Relaxed structures: Zn0.5Cd0.5Se/Cd0.3125Mg0.6875S0.3125Se0.6875 on InP(001)

Each layer is strained to the substrate's lattice, and an alloy is one quasirandom cell.

Bulk Cd0.3125Mg0.6875S0.3125Se0.6875, strained in its (001) plane (5 Cd, 11 Mg, 5 S and 11 Se atoms), relaxed in r2SCAN+rVV10:
32
Lattice="8.3226 0 0 0 8.3226 0 0 0 11.8399" pbc="T T T"
Mg 0.008 4.171 0.642
Mg 4.16 4.224 0.676
Mg 4.22 8.225 0.701
Cd 8.286 8.299 0.664
Se 2.074 4.169 2.146
Se 6.255 4.237 2.111
S 6.201 8.262 2.148
Se 2.128 8.294 2.201
Cd 6.229 2.047 3.594
Mg 2.082 2.092 3.642
Mg 6.242 6.305 3.624
Mg 2.08 6.206 3.685
Se 4.18 6.172 5.138
Se 8.304 6.182 5.123
Se 4.122 2.142 5.185
Se 0.028 2.152 5.17
Mg 4.221 4.171 6.748
Mg 8.265 4.193 6.736
Cd 0.023 8.31 6.663
Cd 4.137 8.304 6.686
S 6.247 4.245 8.146
Se 2.077 4.194 8.19
Se 2.068 8.319 8.316
Se 6.251 8.255 8.251
Cd 6.282 2.168 9.628
Mg 2.023 2.131 9.707
Mg 6.24 6.155 9.714
Mg 2.083 6.224 9.771
S 0.029 2.136 11.121
S 4.179 6.225 11.092
S 8.307 6.174 11.059
Se 4.13 2.069 11.158

A superlattice of the two layers (19 Cd, 17 Mg, 6 S, 42 Se and 12 Zn atoms), relaxed in r2SCAN:
96
Lattice="8.3226 0 0 0 8.3226 0 0 0 35.3591" pbc="T T T"
Zn 0.027 0.024 0.774
Cd 4.124 0.01 0.809
Cd 0.02 4.15 0.758
Cd 4.138 4.157 0.79
Se 6.362 0.108 2.207
Se 6.248 4.066 2.342
Se 1.951 8.317 2.311
Se 2.071 4.17 2.424
Zn 2.044 2.049 3.699
Zn 6.284 2.046 3.703
Zn 2.042 6.276 3.717
Cd 6.292 6.293 3.746
Se 4.16 1.961 4.983
Se 0.006 2.08 5.106
Se 4.041 6.351 5.121
Se 0.133 6.24 5.248
Zn 0.037 0.041 6.508
Zn 4.123 0.04 6.504
Zn 0.035 4.117 6.518
Cd 4.116 4.11 6.523
Se 6.244 0.005 7.776
Se 2.078 0.124 7.902
Se 6.359 4.163 7.913
Se 1.952 4.05 8.041
Zn 2.043 2.04 9.436
Cd 2.032 6.297 9.438
Cd 6.304 2.034 9.46
Cd 6.303 6.297 9.453
Se 4.049 2.068 10.826
Se 0.137 1.942 10.989
Se 4.163 6.243 10.971
Se 0.01 6.363 11.136
Cd 4.11 0.045 12.514
Cd 0.055 4.105 12.506
Cd 4.098 4.105 12.488
Zn 0.046 0.038 12.552
Se 6.338 0.131 13.931
Se 6.229 4.029 14.017
Se 1.983 0.01 14.08
Se 2.088 4.152 14.182
Zn 6.246 2.055 15.447
Cd 6.24 6.267 15.403
Zn 2.077 2.049 15.489
Zn 2.066 6.274 15.457
Se 4.176 2.029 16.818
Se 8.308 2.098 16.817
Se 0.091 6.212 16.892
Se 4.057 6.284 16.892
Mg 4.131 4.14 18.277
Mg 4.196 0.013 18.411
Cd 8.306 0.017 18.439
Mg 0.022 4.136 18.35
Se 6.219 4.221 19.746
Se 2.096 4.128 19.829
S 6.176 8.28 19.853
Se 2.151 0.017 19.955
Cd 6.22 2.068 21.294
Mg 2.094 6.195 21.339
Mg 6.222 6.287 21.271
Mg 2.085 2.115 21.394
Se 4.18 6.163 22.805
Se 8.299 6.166 22.761
Se 0.014 2.155 22.873
Se 4.131 2.154 22.903
Cd 0.017 8.283 24.325
Mg 4.219 4.191 24.433
Mg 8.262 4.205 24.407
Cd 4.14 8.289 24.359
Se 2.074 4.181 25.849
S 6.247 4.249 25.807
Se 6.252 8.247 25.925
Se 2.066 8.299 25.983
Cd 6.274 2.172 27.288
Mg 2.03 2.115 27.356
Mg 6.234 6.142 27.365
Mg 2.094 6.201 27.421
S 4.182 6.211 28.745
S 8.308 6.153 28.682
S 0.036 2.149 28.76
Se 4.126 2.101 28.826
Mg 0.008 4.177 30.121
Cd 8.284 8.289 30.099
Mg 4.154 4.246 30.212
Mg 4.233 8.23 30.153
Se 6.278 4.243 31.625
S 6.211 8.242 31.586
Se 2.13 8.283 31.611
Se 2.045 4.198 31.658
Cd 6.263 2.015 33.051
Mg 2.063 2.06 33.052
Mg 6.277 6.33 33.109
Mg 2.05 6.263 33.162
Se 4.102 2.078 34.547
Se 0.064 1.965 34.631
Se 4.177 6.251 34.555
Se 8.312 6.368 34.669
